Relaxed surfaces of HfZrO4 (P21/c)

Miller indices refer to the conventional cell with roughly a = 5.9 Å, b = 4.9 Å, c = 5.9 Å, beta = 112.6°. A slab's termination, or an adsorbate's site, needn't be the most stable one. Unless it was free, the lattice is the bulk crystal's, which may come from another functional.

A (11-1) slab (6 Hf, 24 O and 6 Zr atoms), relaxed in RPBE:
36
Lattice="6.5338 0 0 3.2662 6.9705 0 0 0 24.6856" pbc="T T F"
O 0.006 0.01 7.552
O 6.525 6.954 7.557
O 1.641 2.188 8.719
O 4.891 2.215 8.681
O 4.887 4.778 8.726
O 8.177 4.752 8.674
Hf 4.895 6.969 8.729
Zr 8.167 6.968 8.661
Hf 3.264 3.48 8.988
Zr 6.534 3.487 8.972
O 3.281 6.969 10.249
O 6.517 6.969 10.253
O 3.255 3.477 10.977
O 6.545 3.494 10.978
Hf 0 0 12.343
Zr 3.267 0 12.343
O 1.62 1.409 12.349
O 4.914 1.41 12.335
Hf 1.633 3.485 12.343
Zr 4.9 3.485 12.343
O 8.18 5.562 12.337
O 4.886 5.56 12.351
O 3.255 3.476 13.708
O 6.545 3.494 13.708
O 3.283 0.001 14.433
O 6.519 0.002 14.436
Zr 3.266 3.483 15.713
Hf 6.536 3.491 15.698
Zr 1.633 0.002 16.025
Hf 4.905 0.001 15.956
O 1.623 2.219 16.012
O 4.913 2.193 15.959
O 4.909 4.756 16.005
O 8.159 4.782 15.967
O 3.275 0.016 17.129
O 9.794 6.96 17.133

A (11-1) slab with H added as an adsorbate (1 H, 6 Hf, 24 O and 6 Zr atoms, net moment 0.3 μB), relaxed in RPBE with the first 24 atoms held:
37
Lattice="6.5338 0 0 3.2662 6.9705 0 0 0 24.6856" pbc="T T F"
O 0.006 0.01 6.302
O 6.525 6.954 6.307
O 4.891 2.215 7.431
O 8.177 4.752 7.424
Zr 8.167 6.968 7.411
O 1.641 2.188 7.469
O 4.887 4.778 7.476
Hf 4.895 6.969 7.479
Hf 3.264 3.48 7.738
Zr 6.534 3.487 7.722
O 3.281 6.969 8.999
O 6.517 6.969 9.003
O 3.255 3.477 9.727
O 6.545 3.494 9.728
Hf 0 0 11.093
Zr 3.267 0 11.093
O 1.62 1.409 11.099
O 4.914 1.41 11.085
Hf 1.633 3.485 11.093
Zr 4.9 3.485 11.093
O 4.886 5.56 11.101
O 8.18 5.562 11.087
O 3.255 3.476 12.458
O 6.545 3.494 12.458
O 3.276 0.002 13.329
O 6.531 -0.001 13.267
Zr 3.279 3.475 14.429
Hf 6.535 3.496 14.425
Zr 4.817 6.97 14.723
Hf 8.22 6.966 14.658
O 1.613 2.179 14.802
O 4.934 2.152 14.768
O 4.938 4.799 14.813
O 8.144 4.812 14.756
O 3.257 6.946 15.931
O 3.297 0.025 16.069
H 3.335 0.059 17.033

A (111) slab (8 Hf, 32 O and 8 Zr atoms), relaxed in r2SCAN:
48
Lattice="7.5883 0 0 -1.3841 7.4615 0 0 0 24.7573" pbc="T T F"
O 0.485 1.409 7.559
O 5.604 3.012 7.58
O 3.604 5.155 7.62
O 1.098 6.692 7.598
Zr 2.209 1.013 8.406
Zr 6.265 1.372 8.403
Hf 5.348 4.798 8.436
Hf 1.805 5.058 8.439
O 4.323 0.785 9.136
O 2.4 3.072 9.128
O -0.159 4.513 9.128
O 5.561 6.79 9.136
O 4.994 4.085 10.247
O 1.898 0.358 10.281
O 6.903 1.802 10.26
O 2.395 5.534 10.266
Hf 3.884 0.05 10.993
Zr 3.066 3.601 11.002
Zr -0.591 3.8 11.012
Hf 6.158 7.379 11.001
O 3.847 1.91 11.876
O 1.217 3.341 11.891
O -0.669 5.674 11.867
O 4.314 7.074 11.85
O 0.638 0.671 12.881
O 6.374 2.968 12.907
O 3.77 4.369 12.89
O 1.883 6.701 12.867
Zr 3.691 6.242 13.746
Hf 0.601 2.531 13.765
Hf 4.53 2.663 13.757
Zr 0.035 6.442 13.755
O 5.169 0.779 14.497
O 2.587 2.223 14.476
O 0.706 4.508 14.491
O 5.694 5.958 14.51
O 0.161 1.796 15.622
O 5.128 3.252 15.622
O 3.26 5.529 15.629
O 0.7 6.971 15.629
Hf 1.296 4.985 16.318
Hf 5.341 5.244 16.321
Zr 5.807 1.209 16.354
Zr 2.275 1.568 16.351
O -0.504 4.888 17.137
O 3.999 1.171 17.198
O 2.003 3.351 17.159
O 5.085 7.03 17.177

A (010) slab (6 Hf, 24 O and 6 Zr atoms), relaxed in r2SCAN:
36
Lattice="5.8335 0 0 2.2371 5.3882 0 0 0 29.0383" pbc="T T F"
O 4.343 0.941 7.474
O 2.522 3.643 7.479
Zr 3.903 2.609 8.441
Hf 7.951 5.307 8.489
O 5.84 1.917 9.314
O 4.008 4.658 9.316
O 2.836 1.881 9.971
O 6.844 4.582 9.95
Zr 6.88 2.642 10.88
Hf 5.098 5.355 10.865
O 1.214 0.788 11.82
O 5.225 3.511 11.798
O 4.14 0.801 12.351
O 2.32 3.511 12.371
Zr 3.985 2.662 13.302
Hf 8.027 5.357 13.31
O 5.711 1.85 14.231
O 3.894 4.562 14.25
O 2.794 1.85 14.807
O 6.81 4.562 14.788
Zr 6.902 2.662 15.736
Hf 5.11 5.357 15.728
O 1.224 0.801 16.688
O 5.237 3.511 16.667
O 4.131 0.788 17.219
O 2.309 3.511 17.24
Zr 3.963 2.642 18.159
Hf 8.015 5.355 18.173
O 5.753 1.881 19.068
O 3.927 4.582 19.088
O 2.923 1.917 19.725
O 6.925 4.658 19.722
Hf 5.034 5.307 20.549
Zr 6.82 2.609 20.598
O 1.426 0.941 21.565
O 5.439 3.643 21.559

A (10-1) slab (6 Hf, 24 O and 6 Zr atoms), relaxed in r2SCAN:
36
Lattice="4.8531 0 0 0 6.4782 0 0 0 29.0211" pbc="T T F"
O 1.696 0.014 7.477
O 1.709 3.228 7.462
Zr 2.267 4.857 8.43
Hf 2.285 1.625 8.486
O 3.497 0.026 9.304
O 3.494 3.217 9.313
O 0.958 4.846 9.946
O 0.977 1.634 9.96
Hf 4.786 3.242 10.861
Zr 4.766 6.474 10.87
O 3.882 1.634 11.805
O 3.863 4.844 11.8
O 1.468 6.466 12.347
O 1.447 3.251 12.358
Zr 2.367 1.619 13.295
Hf 2.372 4.858 13.302
O 3.339 3.251 14.235
O 3.355 6.464 14.232
O 0.913 1.605 14.786
O 0.929 4.871 14.789
Zr 4.793 3.237 15.726
Hf 4.798 6.477 15.719
O 3.874 1.606 16.664
O 3.895 4.869 16.674
O 1.437 0.013 17.221
O 1.456 3.222 17.216
Hf 2.36 1.615 18.16
Zr 2.34 4.86 18.151
O 3.385 0.011 19.075
O 3.404 3.223 19.061
O 1.067 1.639 19.708
O 1.07 4.831 19.717
Hf 4.712 3.232 20.535
Zr 4.693 6.477 20.591
O 4.122 4.843 21.544
O 4.136 1.628 21.559

A (001) slab (4 Hf, 16 O and 4 Zr atoms), relaxed in r2SCAN:
24
Lattice="4.8531 0 0 0 5.8342 0 0 0 24.7497" pbc="T T F"
O 1.398 1.266 7.581
O 1.013 4.195 7.592
Zr 2.216 2.843 8.392
Hf 0.19 5.766 8.442
O 3.927 1.695 9.117
O 3.384 4.635 9.14
O 0.955 0.105 10.256
O 1.501 3.031 10.264
Zr 4.738 1.844 11.001
Hf 2.526 4.742 10.995
O 3.344 0.587 11.856
O 3.93 3.524 11.879
O 0.918 1.892 12.894
O 1.504 4.789 12.871
Zr 2.311 0.635 13.748
Hf 0.099 3.571 13.755
O 3.382 2.373 14.493
O 3.928 5.282 14.486
O 1.5 0.784 15.633
O 0.957 3.678 15.609
Hf 2.616 2.548 16.308
Zr 4.643 5.471 16.357
O 3.824 1.213 17.169
O 3.439 4.118 17.158

A (100) slab (4 Hf, 16 O and 4 Zr atoms), relaxed in r2SCAN with the first 12 atoms held:
24
Lattice="4.8531 0 0 0 5.8335 0 0 0 24.7281" pbc="T T F"
O 3.9 1.676 10.213
O 3.379 4.593 10.213
Hf 0 0 11.026
Hf 2.427 2.917 11.026
O 1.474 1.241 11.84
O 0.953 4.158 11.84
O 3.363 2.811 12.888
O 3.917 5.728 12.888
Zr 2.427 1.119 13.72
Zr 0 4.035 13.72
O 0.936 2.343 14.552
O 1.49 5.26 14.552
O 3.442 0.506 7.564
O 3.837 3.423 7.564
Zr 4.694 1.857 8.382
Zr 2.585 4.774 8.382
O 0.922 0.054 9.159
O 1.505 2.971 9.159
O 3.365 1.048 15.602
O 3.915 3.965 15.602
Hf 0.157 2.201 16.364
Hf 2.27 5.117 16.364
O 1.032 0.633 17.156
O 1.395 3.55 17.156

A (11-3) slab (12 Hf, 48 O and 12 Zr atoms), relaxed in r2SCAN:
72
Lattice="7.5888 0 0 -3.4415 11.1505 0 0 0 25.1378" pbc="T T F"
O 6.453 3.31 7.26
O 4.58 9.096 7.349
O 2.888 2.659 8.119
Zr 0.679 3.262 8.107
O -1.579 6.756 8.067
Hf -1.156 8.73 8.105
O -0.393 10.593 8.206
O 1.321 5.106 8.315
O 0.956 8.085 8.333
Zr 2.912 8.818 8.346
O 0.78 1.221 8.423
Hf 4.804 3.161 8.357
O 5.022 1.47 9.252
O 3.276 7.171 9.338
Zr 2.796 0.881 9.447
Hf 1.307 6.461 9.725
O 2.853 10.165 9.744
O 4.578 4.499 9.762
Zr 5.27 6.472 9.849
Hf 7.002 0.96 9.926
O -0.206 3.056 9.951
O -1.768 8.567 9.974
O -0.488 5.896 10.549
O 1.181 0.275 10.685
O 1.919 4.967 11.094
O 0.172 10.539 11.084
O 3.083 2.313 11.399
O 1.391 7.899 11.473
Hf -1.628 9.782 11.712
O 6.169 0.71 11.785
Zr 0.058 4.228 11.758
Hf 3.751 4.248 11.779
O 4.431 6.201 11.814
Zr 1.994 9.907 11.85
O 3.981 9.149 12.238
O 5.684 3.59 12.256
O 0.502 2.566 12.9
O -1.201 8.126 12.882
Zr 2.489 1.809 13.288
O 0.052 5.514 13.323
Hf 6.111 1.933 13.426
Hf 0.732 7.468 13.359
Zr 4.425 7.488 13.38
O -1.686 11.006 13.353
O 3.092 3.817 13.664
O 1.4 9.402 13.739
O 2.563 6.748 14.044
O 4.311 1.176 14.054
O 6.744 0.29 14.453
O 4.971 5.82 14.589
O 6.251 3.149 15.163
O 4.689 8.659 15.187
Hf -2.519 10.755 15.212
Zr -0.787 5.244 15.289
O 1.63 1.55 15.394
Hf 3.176 5.254 15.413
O -0.095 7.216 15.376
Zr 1.687 10.835 15.691
O 1.207 4.545 15.8
O -0.539 10.246 15.886
O 3.703 10.495 16.714
Zr 1.571 2.898 16.792
O 3.527 3.63 16.805
O 3.162 6.61 16.823
Hf -0.321 8.555 16.78
O 4.876 1.122 16.932
Hf 5.639 2.986 17.033
Zr 3.804 8.454 17.031
O 1.595 9.057 17.019
O -1.527 4.96 17.071
O -0.097 2.619 17.789
O -1.97 8.405 17.878
